Relaxed crystal structures

YPd5Si (P4/mmm), relaxed in r2SCAN:
{"group": "P4/mmm", "cell": {"a": 4.009, "c": 7.102}, "sites": [["Y", "1a", 0, 0, 0], ["Pd", "1c", 0.5, 0.5, 0], ["Pd", "4i", 0, 0.5, 0.3016], ["Si", "1d", 0.5, 0.5, 0.5]]}

BaPd5Si (P4/mmm), relaxed in r2SCAN:
{"group": "P4/mmm", "cell": {"a": 4.098, "c": 7.454}, "sites": [["Ba", "1a", 0, 0, 0], ["Pd", "1c", 0.5, 0.5, 0], ["Pd", "4i", 0, 0.5, 0.3156], ["Si", "1d", 0.5, 0.5, 0.5]]}

BaPt4Si2 (P4/mmm), relaxed in r2SCAN:
{"group": "P4/mmm", "cell": {"a": 4.061, "c": 8.457}, "sites": [["Si", "1a", 0, 0, 0], ["Si", "1c", 0.5, 0.5, 0], ["Pt", "4i", 0, 0.5, 0.1736], ["Ba", "1d", 0.5, 0.5, 0.5]]}

Ca4Ir2Si (P4/mmm), relaxed in r2SCAN:
{"group": "P4/mmm", "cell": {"a": 4.919, "c": 6.857}, "sites": [["Ir", "1a", 0, 0, 0], ["Ir", "1c", 0.5, 0.5, 0], ["Ca", "4i", 0, 0.5, 0.2403], ["Si", "1d", 0.5, 0.5, 0.5]]}

Ca4Pt2Si (P4/mmm), relaxed in r2SCAN:
{"group": "P4/mmm", "cell": {"a": 4.994, "c": 6.962}, "sites": [["Pt", "1a", 0, 0, 0], ["Pt", "1c", 0.5, 0.5, 0], ["Ca", "4i", 0, 0.5, 0.2415], ["Si", "1d", 0.5, 0.5, 0.5]]}

SrPd5Si (P4/mmm), relaxed in r2SCAN:
{"group": "P4/mmm", "cell": {"a": 4.05, "c": 7.302}, "sites": [["Sr", "1a", 0, 0, 0], ["Pd", "1c", 0.5, 0.5, 0], ["Pd", "4i", 0, 0.5, 0.3107], ["Si", "1d", 0.5, 0.5, 0.5]]}

BaPt5Si (P4/mmm), relaxed in r2SCAN:
{"group": "P4/mmm", "cell": {"a": 4.058, "c": 7.649}, "sites": [["Ba", "1a", 0, 0, 0], ["Pt", "1c", 0.5, 0.5, 0], ["Pt", "4i", 0, 0.5, 0.3151], ["Si", "1d", 0.5, 0.5, 0.5]]}

SrPt5Si (P4/mmm), relaxed in r2SCAN:
{"group": "P4/mmm", "cell": {"a": 4.017, "c": 7.416}, "sites": [["Sr", "1a", 0, 0, 0], ["Pt", "1c", 0.5, 0.5, 0], ["Pt", "4i", 0, 0.5, 0.308], ["Si", "1d", 0.5, 0.5, 0.5]]}

LaPd4AuSi (P4/mmm), relaxed in r2SCAN:
{"group": "P4/mmm", "cell": {"a": 4.18, "c": 7.119}, "sites": [["La", "1a", 0, 0, 0], ["Au", "1c", 0.5, 0.5, 0], ["Pd", "4i", 0, 0.5, 0.3062], ["Si", "1d", 0.5, 0.5, 0.5]]}

AcPd5Si (P4/mmm), relaxed in r2SCAN:
{"group": "P4/mmm", "cell": {"a": 4.128, "c": 7.326}, "sites": [["Ac", "1a", 0, 0, 0], ["Pd", "1c", 0.5, 0.5, 0], ["Pd", "4i", 0, 0.5, 0.311], ["Si", "1d", 0.5, 0.5, 0.5]]}

PdPt4SiSb (P4/mmm), relaxed in r2SCAN:
{"group": "P4/mmm", "cell": {"a": 3.963, "c": 7.137}, "sites": [["Sb", "1a", 0, 0, 0], ["Pd", "1c", 0.5, 0.5, 0], ["Pt", "4i", 0, 0.5, 0.2976], ["Si", "1d", 0.5, 0.5, 0.5]]}
